Relaxed structures from a DFT study of a neutral Sn atom on Ga's site in clean GaAs(001)-c(4×4)β

They can include metastable forms and reference structures, such as a clean host or a free molecule. Learned potentials proposed many of the starting structures, and made any amorphous part.

A slab (As62Ga47H12Sn), relaxed in r2SCAN+rVV10 with the first 28 atoms held:
122
Lattice="11.2954 0 0 0 11.2954 0 0 0 32.5" pbc="T T F"
H 3.413 0.589 6
H 9.061 0.589 6
H 5.058 2.235 6
H 10.706 2.235 6
H 0.589 3.413 6
H 6.237 3.413 6
H 3.413 6.237 6
H 9.061 6.237 6
H 5.058 7.882 6
H 10.706 7.882 6
H 0.589 9.061 6
H 6.237 9.061 6
As 4.236 1.412 6.994
As 9.883 1.412 6.994
As 1.412 4.236 6.994
As 7.06 4.236 6.994
As 4.236 7.06 6.994
As 9.883 7.06 6.994
As 1.412 9.883 6.994
As 7.06 9.883 6.994
Ga 0 0 8.406
Ga 5.648 0 8.406
Ga 2.824 2.824 8.406
Ga 8.472 2.824 8.406
Ga 0 5.648 8.406
Ga 5.648 5.648 8.406
Ga 2.824 8.472 8.406
Ga 8.472 8.472 8.406
As 1.423 1.373 9.814
As 7.07 1.373 9.82
As 4.197 4.246 9.821
As 9.845 4.246 9.814
As 1.423 7.021 9.82
As 7.07 7.021 9.813
As 4.196 9.895 9.814
As 9.845 9.894 9.821
Ga 5.61 2.785 11.203
Ga 11.258 2.785 11.192
Ga 5.609 8.434 11.19
Ga 11.258 8.433 11.203
Ga 2.748 5.573 11.27
Ga 8.397 5.573 11.256
Ga 2.749 11.221 11.259
Ga 8.397 11.222 11.27
As 4.186 1.361 12.622
As 9.843 1.371 12.621
As 4.195 7.021 12.618
As 9.833 7.009 12.619
As 1.34 4.164 12.665
As 6.998 4.174 12.663
As 1.35 9.821 12.665
As 6.986 9.812 12.663
Ga 2.773 2.756 14.055
Ga 8.436 2.773 14.053
Ga 5.592 5.61 14.05
Ga 11.223 5.593 14.053
Ga 2.79 8.419 14.055
Ga 8.419 8.403 14.05
Ga 5.577 11.239 14.056
Ga 11.24 11.256 14.055
As 7.01 1.356 15.437
As 4.182 4.189 15.444
As 1.36 7.001 15.437
As 9.823 9.83 15.444
As 1.362 1.354 15.483
As 9.827 4.185 15.495
As 7.009 7.003 15.483
As 4.179 9.832 15.496
Ga 5.597 2.767 16.838
Ga 2.76 5.59 16.847
Ga 11.249 8.419 16.838
Ga 8.414 11.244 16.847
Ga 11.248 2.767 16.907
Ga 8.408 5.596 16.912
Ga 5.602 8.414 16.909
Ga 2.762 11.242 16.918
As 9.82 1.321 18.287
As 4.198 1.395 18.283
As 6.986 4.149 18.293
As 1.394 4.189 18.293
As 4.146 6.988 18.286
As 9.86 7.024 18.286
As 1.319 9.811 18.29
As 7.022 9.865 18.292
Ga 8.392 2.718 19.691
Ga 2.799 2.788 19.738
Ga 5.5 5.504 19.681
Ga 11.29 5.62 19.69
Ga 2.731 8.406 19.7
Ga 8.508 8.508 19.681
Ga 11.218 11.212 19.738
Ga 5.601 11.281 19.7
As 6.949 7.061 20.879
As 9.96 4.05 21.013
As 4.091 9.918 21.027
As 1.374 1.339 21.056
As 7.004 1.358 21.189
As 1.356 7.005 21.189
As 4.17 4.162 21.267
As 9.848 9.839 21.269
Ga 5.542 8.467 22.25
Sn 8.427 5.585 22.397
Ga 0.033 2.681 22.573
Ga 2.728 11.28 22.569
Ga 8.513 0.109 22.673
Ga 5.501 2.601 22.689
Ga 2.603 5.493 22.673
Ga 0.112 8.506 22.69
As 4.242 7.147 23.797
As 6.858 9.768 23.797
As 10.055 1.314 24.147
As 1.404 3.948 24.148
As 7.023 4.212 24.072
As 9.8 6.985 24.077
As 3.983 1.358 24.159
As 1.357 10.024 24.159
As 8.991 3.207 25.331
As 10.807 5.016 25.329
As 5.971 6.265 25.317
As 7.739 8.04 25.316
As 3.282 8.9 25.266
As 5.108 10.727 25.266

A slab (As62Ga47H12Sn), relaxed in r2SCAN+rVV10 with the first 28 atoms held:
122
Lattice="11.2954 0 0 0 11.2954 0 0 0 32.5" pbc="T T F"
H 3.413 0.589 6
H 9.061 0.589 6
H 5.058 2.235 6
H 10.706 2.235 6
H 0.589 3.413 6
H 6.237 3.413 6
H 3.413 6.237 6
H 9.061 6.237 6
H 5.058 7.882 6
H 10.706 7.882 6
H 0.589 9.061 6
H 6.237 9.061 6
As 4.236 1.412 6.994
As 9.883 1.412 6.994
As 1.412 4.236 6.994
As 7.06 4.236 6.994
As 4.236 7.06 6.994
As 9.883 7.06 6.994
As 1.412 9.883 6.994
As 7.06 9.883 6.994
Ga 0 0 8.406
Ga 5.648 0 8.406
Ga 2.824 2.824 8.406
Ga 8.472 2.824 8.406
Ga 0 5.648 8.406
Ga 5.648 5.648 8.406
Ga 2.824 8.472 8.406
Ga 8.472 8.472 8.406
As 1.423 1.373 9.815
As 7.071 1.373 9.82
As 4.197 4.247 9.821
As 9.845 4.246 9.815
As 1.423 7.021 9.82
As 7.071 7.021 9.814
As 4.196 9.895 9.815
As 9.845 9.894 9.821
Ga 5.61 2.785 11.202
Ga 11.258 2.785 11.193
Ga 5.61 8.434 11.19
Ga 11.258 8.433 11.203
Ga 2.749 5.574 11.269
Ga 8.397 5.573 11.258
Ga 2.749 11.221 11.26
Ga 8.397 11.222 11.269
As 4.187 1.363 12.621
As 9.843 1.371 12.62
As 4.195 7.02 12.618
As 9.834 7.01 12.62
As 1.341 4.165 12.664
As 6.997 4.173 12.663
As 1.349 9.82 12.666
As 6.988 9.812 12.662
Ga 2.774 2.758 14.053
Ga 8.436 2.772 14.053
Ga 5.592 5.609 14.05
Ga 11.225 5.595 14.055
Ga 2.788 8.417 14.055
Ga 8.42 8.405 14.052
Ga 5.579 11.241 14.053
Ga 11.238 11.255 14.055
As 7.013 1.353 15.44
As 4.179 4.191 15.447
As 1.362 7.002 15.443
As 9.824 9.831 15.449
As 1.363 1.356 15.479
As 9.826 4.186 15.491
As 7.01 7.002 15.48
As 4.179 9.834 15.49
Ga 5.601 2.771 16.833
Ga 11.247 8.418 16.845
Ga 11.248 2.768 16.901
Ga 2.759 5.59 16.857
Ga 8.415 5.6 16.913
Ga 5.6 8.414 16.899
Ga 2.759 11.239 16.911
Ga 8.415 11.243 16.858
As 9.827 1.326 18.289
As 4.199 1.394 18.274
As 1.375 4.196 18.296
As 6.989 4.15 18.287
As 4.148 6.997 18.286
As 9.862 7.025 18.291
As 1.321 9.816 18.293
As 7.027 9.845 18.293
Ga 2.772 2.768 19.711
Ga 8.439 2.767 19.687
Ga 5.554 5.558 19.671
Ga 11.259 5.603 19.717
Ga 2.73 8.41 19.704
Ga 8.486 8.472 19.704
Ga 5.58 11.25 19.674
Ga 11.222 11.217 19.744
As 7.021 6.992 20.957
As 4.103 9.903 21.045
As 7.076 1.289 21.121
As 1.366 1.352 21.074
As 9.887 4.126 21.078
As 4.104 4.238 21.195
As 1.343 7.018 21.183
As 9.852 9.829 21.258
Ga 5.581 8.436 22.234
Ga 8.44 5.593 22.328
Ga 0.003 2.734 22.551
Ga 2.694 11.243 22.566
Ga 8.555 0.086 22.697
Sn 5.54 2.653 22.75
Ga 2.576 5.537 22.697
Ga 0.083 8.489 22.702
As 4.267 7.145 23.796
As 6.881 9.747 23.796
As 9.73 6.913 23.891
As 7.189 4.359 24.013
As 10.096 1.321 24.145
As 1.378 3.982 24.148
As 1.331 10.009 24.172
As 3.893 1.282 24.259
As 9.018 3.225 25.321
As 10.77 5.093 25.295
As 6.016 6.271 25.304
As 7.847 8 25.266
As 3.273 8.863 25.265
As 5.12 10.646 25.301

A slab (As62Ga47H12Sn), relaxed in r2SCAN+rVV10 with the first 28 atoms held:
122
Lattice="11.2954 0 0 0 11.2954 0 0 0 32.5" pbc="T T F"
H 3.413 0.589 6
H 9.061 0.589 6
H 5.058 2.235 6
H 10.706 2.235 6
H 0.589 3.413 6
H 6.237 3.413 6
H 3.413 6.237 6
H 9.061 6.237 6
H 5.058 7.882 6
H 10.706 7.882 6
H 0.589 9.061 6
H 6.237 9.061 6
As 4.236 1.412 6.994
As 9.883 1.412 6.994
As 1.412 4.236 6.994
As 7.06 4.236 6.994
As 4.236 7.06 6.994
As 9.883 7.06 6.994
As 1.412 9.883 6.994
As 7.06 9.883 6.994
Ga 0 0 8.406
Ga 5.648 0 8.406
Ga 2.824 2.824 8.406
Ga 8.472 2.824 8.406
Ga 0 5.648 8.406
Ga 5.648 5.648 8.406
Ga 2.824 8.472 8.406
Ga 8.472 8.472 8.406
As 1.423 1.374 9.814
As 7.07 1.373 9.82
As 4.197 4.246 9.821
As 9.845 4.246 9.814
As 1.423 7.021 9.82
As 7.071 7.021 9.813
As 4.197 9.895 9.814
As 9.845 9.894 9.821
Ga 5.61 2.785 11.204
Ga 11.258 2.785 11.192
Ga 5.61 8.433 11.19
Ga 11.258 8.433 11.204
Ga 2.749 5.574 11.27
Ga 8.397 5.573 11.257
Ga 2.748 11.222 11.257
Ga 8.397 11.221 11.27
As 4.185 1.362 12.62
As 9.843 1.372 12.621
As 4.197 7.02 12.619
As 9.833 7.009 12.62
As 1.34 4.164 12.665
As 6.999 4.175 12.664
As 1.35 9.822 12.664
As 6.987 9.811 12.663
Ga 2.773 2.756 14.054
Ga 8.437 2.773 14.055
Ga 5.594 5.611 14.053
Ga 11.223 5.593 14.055
Ga 2.79 8.42 14.052
Ga 8.419 8.402 14.053
Ga 5.576 11.24 14.052
Ga 11.239 11.256 14.054
As 7.007 1.355 15.435
As 4.182 4.188 15.444
As 1.362 7.005 15.435
As 9.825 9.83 15.444
As 1.361 1.356 15.484
As 9.827 4.185 15.496
As 7.01 7.002 15.488
As 4.18 9.832 15.494
Ga 5.602 2.771 16.84
Ga 2.763 5.595 16.843
Ga 11.246 8.415 16.839
Ga 8.41 11.242 16.843
Ga 11.249 2.768 16.909
Ga 8.411 5.594 16.92
Ga 5.6 8.416 16.91
Ga 2.763 11.241 16.912
As 9.805 1.327 18.282
As 4.199 1.39 18.282
As 6.985 4.147 18.297
As 1.388 4.205 18.288
As 4.154 6.981 18.287
As 9.864 7.025 18.29
As 1.325 9.811 18.289
As 7.03 9.857 18.294
Ga 5.631 0.004 19.69
Ga 8.406 2.737 19.708
Ga 2.823 2.823 19.712
Ga 5.531 5.527 19.697
Ga 11.271 5.607 19.708
Ga 2.714 8.377 19.69
Ga 8.487 8.477 19.697
Ga 11.184 11.189 19.712
As 7.015 6.996 20.932
As 1.273 1.442 20.983
As 9.887 4.123 21.043
As 4.174 9.837 20.994
As 7.011 1.358 21.198
As 1.357 6.999 21.198
As 4.176 4.173 21.266
As 9.838 9.835 21.267
Ga 8.43 5.58 22.27
Ga 5.615 8.398 22.29
Sn 2.702 0.011 22.6
Ga 11.248 2.763 22.577
Ga 8.513 0.101 22.691
Ga 5.543 2.649 22.69
Ga 2.612 5.495 22.69
Ga 0.065 8.466 22.69
As 7.14 4.279 23.845
As 9.732 6.868 23.846
As 4.294 7.096 23.837
As 6.914 9.717 23.841
As 10.042 1.335 24.151
As 1.382 3.965 24.153
As 4.069 1.445 24.277
As 1.272 9.937 24.279
As 8.921 3.269 25.272
As 10.741 5.087 25.272
As 6.12 6.095 25.25
As 7.915 7.889 25.25
As 3.339 8.853 25.293
As 5.155 10.674 25.293

A slab (As62Ga47H12Sn), relaxed in r2SCAN+rVV10 with the first 28 atoms held:
122
Lattice="11.2954 0 0 0 11.2954 0 0 0 32.5" pbc="T T F"
H 3.413 0.589 6
H 9.061 0.589 6
H 5.058 2.235 6
H 10.706 2.235 6
H 0.589 3.413 6
H 6.237 3.413 6
H 3.413 6.237 6
H 9.061 6.237 6
H 5.058 7.882 6
H 10.706 7.882 6
H 0.589 9.061 6
H 6.237 9.061 6
As 4.236 1.412 6.994
As 9.883 1.412 6.994
As 1.412 4.236 6.994
As 7.06 4.236 6.994
As 4.236 7.06 6.994
As 9.883 7.06 6.994
As 1.412 9.883 6.994
As 7.06 9.883 6.994
Ga 0 0 8.406
Ga 5.648 0 8.406
Ga 2.824 2.824 8.406
Ga 8.472 2.824 8.406
Ga 0 5.648 8.406
Ga 5.648 5.648 8.406
Ga 2.824 8.472 8.406
Ga 8.472 8.472 8.406
As 1.423 1.373 9.814
As 7.071 1.373 9.821
As 4.197 4.247 9.82
As 9.845 4.246 9.815
As 1.423 7.021 9.821
As 7.07 7.02 9.812
As 4.196 9.895 9.815
As 9.845 9.895 9.821
Ga 5.61 2.786 11.202
Ga 11.258 2.784 11.194
Ga 5.61 8.433 11.189
Ga 11.259 8.434 11.204
Ga 2.75 5.574 11.269
Ga 8.396 5.573 11.256
Ga 2.747 11.221 11.26
Ga 8.398 11.222 11.27
As 4.185 1.365 12.619
As 9.844 1.37 12.624
As 4.196 7.021 12.62
As 9.831 7.01 12.617
As 1.343 4.163 12.663
As 6.999 4.174 12.664
As 1.349 9.822 12.668
As 6.989 9.809 12.661
Ga 11.224 5.594 14.046
Ga 5.577 11.24 14.046
Ga 2.77 2.753 14.058
Ga 8.435 2.772 14.056
Ga 5.593 5.61 14.051
Ga 2.789 8.418 14.056
Ga 8.424 8.408 14.054
Ga 11.239 11.256 14.063
As 7.013 1.344 15.435
As 4.182 4.189 15.446
As 1.351 7.006 15.434
As 1.362 1.355 15.491
As 9.838 4.181 15.489
As 7.011 7.004 15.483
As 4.174 9.845 15.489
As 9.824 9.831 15.455
Ga 5.577 2.736 16.827
Ga 2.731 5.571 16.836
Ga 11.249 2.765 16.922
Ga 8.445 5.618 16.899
Ga 11.248 8.42 16.856
Ga 5.624 8.451 16.89
Ga 2.76 11.243 16.931
Ga 8.415 11.243 16.865
As 7.07 4.071 18.235
As 4.074 7.073 18.228
As 9.824 1.318 18.3
As 4.197 1.386 18.305
As 1.383 4.194 18.312
As 9.869 7.026 18.307
As 1.315 9.821 18.306
As 7.023 9.866 18.314
Ga 2.76 2.756 19.746
Sn 5.519 5.522 19.736
Ga 11.272 5.603 19.735
Ga 8.511 8.508 19.703
Ga 5.601 11.275 19.734
Ga 8.444 2.701 19.76
Ga 2.704 8.44 19.759
Ga 11.211 11.213 19.765
As 1.345 1.344 21.092
As 9.91 4.109 21.076
As 7.083 7.081 21.062
As 4.107 9.911 21.075
As 7.005 1.348 21.213
As 1.349 7.004 21.213
As 9.842 9.842 21.285
As 4.079 4.079 21.374
Ga 8.47 5.552 22.343
Ga 5.553 8.471 22.338
Ga 11.29 2.719 22.595
Ga 2.718 11.288 22.597
Ga 8.501 0.09 22.722
Ga 0.091 8.501 22.723
Ga 5.541 2.577 22.766
Ga 2.576 5.539 22.766
As 7.12 4.268 23.876
As 9.746 6.885 23.894
As 4.269 7.121 23.871
As 6.884 9.746 23.892
As 10.037 1.334 24.172
As 3.965 1.369 24.191
As 1.37 3.963 24.192
As 1.334 10.036 24.174
As 8.913 3.257 25.294
As 10.727 5.075 25.308
As 6.097 6.102 25.267
As 7.891 7.895 25.271
As 3.259 8.911 25.293
As 5.076 10.726 25.308

A slab (As62Ga47H12Sn), relaxed in r2SCAN+rVV10 with the first 28 atoms held:
122
Lattice="11.2954 0 0 0 11.2954 0 0 0 32.5" pbc="T T F"
H 3.413 0.589 6
H 9.061 0.589 6
H 5.058 2.235 6
H 10.706 2.235 6
H 0.589 3.413 6
H 6.237 3.413 6
H 3.413 6.237 6
H 9.061 6.237 6
H 5.058 7.882 6
H 10.706 7.882 6
H 0.589 9.061 6
H 6.237 9.061 6
As 4.236 1.412 6.994
As 9.883 1.412 6.994
As 1.412 4.236 6.994
As 7.06 4.236 6.994
As 4.236 7.06 6.994
As 9.883 7.06 6.994
As 1.412 9.883 6.994
As 7.06 9.883 6.994
Ga 0 0 8.406
Ga 5.648 0 8.406
Ga 2.824 2.824 8.406
Ga 8.472 2.824 8.406
Ga 0 5.648 8.406
Ga 5.648 5.648 8.406
Ga 2.824 8.472 8.406
Ga 8.472 8.472 8.406
As 1.423 1.373 9.815
As 7.071 1.374 9.819
As 4.197 4.247 9.822
As 9.845 4.246 9.814
As 1.423 7.021 9.82
As 7.07 7.021 9.814
As 4.196 9.895 9.814
As 9.845 9.894 9.822
Ga 5.611 2.785 11.202
Ga 11.257 2.786 11.192
Ga 5.609 8.433 11.191
Ga 11.259 8.434 11.204
Ga 2.75 5.575 11.27
Ga 8.397 5.572 11.256
Ga 2.748 11.22 11.26
Ga 8.397 11.222 11.269
As 4.189 1.361 12.619
As 9.844 1.371 12.622
As 4.195 7.021 12.622
As 9.834 7.007 12.617
As 1.339 4.166 12.663
As 6.998 4.175 12.664
As 1.351 9.82 12.668
As 6.986 9.814 12.661
Ga 2.775 2.757 14.047
Ga 8.42 8.403 14.044
Ga 8.436 2.773 14.053
Ga 5.593 5.61 14.054
Ga 11.228 5.599 14.056
Ga 2.789 8.419 14.062
Ga 5.573 11.236 14.056
Ga 11.239 11.256 14.057
As 7.009 1.355 15.438
As 4.171 4.193 15.443
As 1.362 7.003 15.447
As 9.827 9.82 15.443
As 1.373 1.351 15.478
As 9.828 4.187 15.493
As 7.005 7.014 15.481
As 4.179 9.833 15.501
Ga 5.567 2.746 16.827
Ga 8.39 11.212 16.836
Ga 11.283 2.791 16.89
Ga 2.762 5.596 16.866
Ga 8.434 5.628 16.9
Ga 5.598 8.417 16.922
Ga 11.251 8.417 16.856
Ga 2.763 11.24 16.93
As 9.899 1.248 18.226
As 6.909 4.229 18.237
As 4.19 1.393 18.303
As 1.395 4.197 18.312
As 4.144 6.997 18.301
As 9.863 7.032 18.308
As 1.332 9.805 18.305
As 7.022 9.853 18.313
Ga 0.004 5.633 19.716
Ga 5.494 5.564 19.749
Ga 2.737 8.405 19.733
Ga 8.482 8.48 19.724
Ga 5.566 11.242 19.711
Sn 8.41 2.732 19.751
Ga 2.796 2.794 19.764
Ga 11.247 11.181 19.787
As 7.005 7.012 20.965
As 1.367 1.353 21.08
As 4.102 9.889 21.077
As 9.984 4.192 21.179
As 1.363 7.013 21.214
As 6.917 1.268 21.304
As 4.161 4.174 21.283
As 9.838 9.83 21.283
Ga 8.408 5.617 22.341
Ga 5.577 8.434 22.302
Ga 0.044 2.681 22.637
Ga 2.721 11.281 22.589
Ga 2.618 5.516 22.721
Ga 0.095 8.497 22.723
Ga 8.52 0.053 22.761
Ga 5.473 2.656 22.765
As 7.119 4.277 23.881
As 9.735 6.9 23.893
As 4.271 7.127 23.858
As 6.878 9.726 23.877
As 10.044 1.324 24.194
As 3.945 1.376 24.185
As 1.4 3.979 24.196
As 1.333 10.038 24.17
As 8.921 3.27 25.292
As 10.736 5.085 25.292
As 6.087 6.116 25.267
As 7.883 7.907 25.281
As 3.27 8.918 25.283
As 5.083 10.739 25.291

A slab (As62Ga47H12Sn), relaxed in r2SCAN+rVV10 with the first 28 atoms held:
122
Lattice="11.2954 0 0 0 11.2954 0 0 0 32.5" pbc="T T F"
H 3.413 0.589 6
H 9.061 0.589 6
H 5.058 2.235 6
H 10.706 2.235 6
H 0.589 3.413 6
H 6.237 3.413 6
H 3.413 6.237 6
H 9.061 6.237 6
H 5.058 7.882 6
H 10.706 7.882 6
H 0.589 9.061 6
H 6.237 9.061 6
As 4.236 1.412 6.994
As 9.883 1.412 6.994
As 1.412 4.236 6.994
As 7.06 4.236 6.994
As 4.236 7.06 6.994
As 9.883 7.06 6.994
As 1.412 9.883 6.994
As 7.06 9.883 6.994
Ga 0 0 8.406
Ga 5.648 0 8.406
Ga 2.824 2.824 8.406
Ga 8.472 2.824 8.406
Ga 0 5.648 8.406
Ga 5.648 5.648 8.406
Ga 2.824 8.472 8.406
Ga 8.472 8.472 8.406
As 1.424 1.374 9.813
As 7.07 1.373 9.821
As 4.196 4.246 9.82
As 9.845 4.247 9.815
As 1.422 7.021 9.821
As 7.071 7.021 9.813
As 4.197 9.895 9.815
As 9.844 9.894 9.821
Ga 5.609 2.786 11.202
Ga 11.259 2.785 11.192
Ga 5.611 8.434 11.191
Ga 11.257 8.432 11.204
Ga 2.749 5.573 11.269
Ga 8.397 5.575 11.258
Ga 2.749 11.223 11.258
Ga 8.396 11.22 11.27
As 4.187 1.362 12.622
As 9.845 1.37 12.618
As 4.197 7.017 12.617
As 9.832 7.01 12.622
As 1.34 4.165 12.666
As 6.996 4.176 12.661
As 1.349 9.823 12.663
As 6.988 9.81 12.666
Ga 8.436 2.772 14.045
Ga 2.789 8.419 14.045
Ga 2.774 2.757 14.054
Ga 5.597 5.614 14.055
Ga 11.224 5.594 14.056
Ga 8.42 8.403 14.06
Ga 5.578 11.241 14.056
Ga 11.234 11.251 14.057
As 7.021 1.351 15.434
As 4.183 4.189 15.447
As 1.358 7.014 15.434
As 1.361 1.354 15.482
As 9.815 4.19 15.489
As 7.01 7.003 15.493
As 4.184 9.822 15.489
As 9.823 9.83 15.455
Ga 5.633 2.791 16.826
Ga 2.785 5.626 16.836
Ga 11.214 2.745 16.889
Ga 8.41 5.598 16.931
Ga 5.603 8.415 16.922
Ga 11.245 8.417 16.856
Ga 2.74 11.208 16.898
Ga 8.412 11.239 16.865
As 4.277 1.309 18.224
As 1.307 4.274 18.231
As 9.808 1.325 18.304
As 6.993 4.149 18.315
As 4.152 6.996 18.308
As 9.853 7.032 18.302
As 1.322 9.805 18.311
As 7.03 9.851 18.31
Ga 8.411 2.736 19.736
Ga 5.56 5.562 19.704
Ga 2.738 8.408 19.736
Ga 8.483 8.48 19.724
Ga 11.182 11.185 19.741
Sn 2.797 2.794 19.772
Ga 11.24 5.637 19.759
Ga 5.635 11.243 19.759
As 7.015 7.013 20.973
As 9.892 4.113 21.077
As 4.112 9.894 21.076
As 1.275 1.275 21.178
As 7.014 1.358 21.214
As 1.359 7.013 21.214
As 9.832 9.832 21.285
As 4.256 4.256 21.373
Ga 8.431 5.58 22.308
Ga 5.581 8.432 22.304
Ga 11.251 2.755 22.63
Ga 2.753 11.25 22.631
Ga 8.502 0.093 22.723
Ga 0.093 8.502 22.723
Ga 5.551 2.599 22.761
Ga 2.598 5.55 22.762
As 7.134 4.279 23.879
As 9.734 6.89 23.864
As 4.279 7.135 23.875
As 6.889 9.735 23.863
As 10.03 1.333 24.192
As 3.978 1.381 24.189
As 1.381 3.977 24.19
As 1.333 10.029 24.193
As 8.921 3.282 25.303
As 10.731 5.103 25.296
As 6.107 6.112 25.267
As 7.902 7.905 25.261
As 3.282 8.92 25.302
As 5.102 10.732 25.295

A slab (As62Ga47H12Sn), relaxed in r2SCAN+rVV10 with the first 28 atoms held:
122
Lattice="11.2954 0 0 0 11.2954 0 0 0 32.5" pbc="T T F"
H 3.413 0.589 6
H 9.061 0.589 6
H 5.058 2.235 6
H 10.706 2.235 6
H 0.589 3.413 6
H 6.237 3.413 6
H 3.413 6.237 6
H 9.061 6.237 6
H 5.058 7.882 6
H 10.706 7.882 6
H 0.589 9.061 6
H 6.237 9.061 6
As 4.236 1.412 6.994
As 9.883 1.412 6.994
As 1.412 4.236 6.994
As 7.06 4.236 6.994
As 4.236 7.06 6.994
As 9.883 7.06 6.994
As 1.412 9.883 6.994
As 7.06 9.883 6.994
Ga 0 0 8.406
Ga 5.648 0 8.406
Ga 2.824 2.824 8.406
Ga 8.472 2.824 8.406
Ga 0 5.648 8.406
Ga 5.648 5.648 8.406
Ga 2.824 8.472 8.406
Ga 8.472 8.472 8.406
As 1.424 1.372 9.816
As 7.069 1.375 9.819
As 4.199 4.245 9.82
As 9.846 4.246 9.816
As 1.421 7.022 9.819
As 7.07 7.022 9.814
As 4.196 9.896 9.816
As 9.846 9.893 9.82
Ga 5.605 2.781 11.206
Ga 11.258 2.785 11.194
Ga 5.609 8.434 11.192
Ga 11.263 8.438 11.205
Ga 2.749 5.574 11.263
Ga 8.397 5.573 11.256
Ga 2.749 11.222 11.266
Ga 8.396 11.221 11.263
As 4.186 1.362 12.63
As 9.847 1.361 12.618
As 4.185 7.024 12.616
As 9.834 7.01 12.618
As 1.351 4.16 12.662
As 6.998 4.174 12.663
As 1.351 9.822 12.674
As 6.982 9.822 12.66
Ga 8.413 2.739 14.04
Ga 5.56 5.587 14.038
Ga 11.257 5.617 14.039
Ga 8.443 8.436 14.037
Ga 2.774 2.753 14.071
Ga 2.789 8.422 14.07
Ga 5.574 11.24 14.071
Ga 11.242 11.256 14.071
As 9.907 4.107 15.437
As 6.93 7.083 15.427
As 1.371 1.346 15.499
As 7.009 1.347 15.459
As 4.174 4.188 15.467
As 1.369 7.003 15.459
As 4.17 9.842 15.51
As 9.824 9.838 15.467
Ga 5.565 2.734 16.857
Ga 2.762 5.593 16.888
Ga 11.281 8.451 16.857
Ga 8.412 11.243 16.888
Ga 11.282 2.734 16.969
Sn 8.41 5.594 16.965
Ga 5.566 8.45 16.969
Ga 2.762 11.242 16.954
As 9.818 1.317 18.321
As 4.188 1.382 18.327
As 1.398 4.192 18.328
As 4.143 6.99 18.323
As 1.332 9.822 18.334
As 7.021 9.867 18.33
As 6.901 4.06 18.417
As 9.95 7.108 18.41
Ga 8.438 2.696 19.795
Ga 2.796 2.789 19.791
Ga 0.016 5.576 19.795
Ga 5.49 5.555 19.783
Ga 2.739 8.411 19.761
Ga 8.458 8.517 19.783
Ga 11.219 11.217 19.791
Ga 5.597 11.273 19.761
As 7.005 7.005 20.989
As 1.358 1.357 21.101
As 9.901 4.109 21.103
As 4.113 9.897 21.093
As 7.003 1.342 21.24
As 1.373 7.008 21.24
As 4.158 4.166 21.31
As 9.845 9.852 21.31
Ga 8.432 5.577 22.321
Ga 5.576 8.434 22.325
Ga 0.001 2.715 22.616
Ga 2.722 11.287 22.604
Ga 5.514 2.622 22.739
Ga 0.094 8.497 22.74
Ga 8.497 0.09 22.755
Ga 2.624 5.514 22.755
As 7.124 4.273 23.875
As 9.737 6.887 23.872
As 4.279 7.122 23.884
As 6.888 9.732 23.884
As 10.038 1.336 24.193
As 3.971 1.379 24.181
As 1.378 3.973 24.194
As 1.334 10.04 24.182
As 8.918 3.277 25.296
As 10.733 5.094 25.297
As 6.116 6.103 25.272
As 7.909 7.896 25.271
As 3.272 8.923 25.295
As 5.088 10.739 25.295
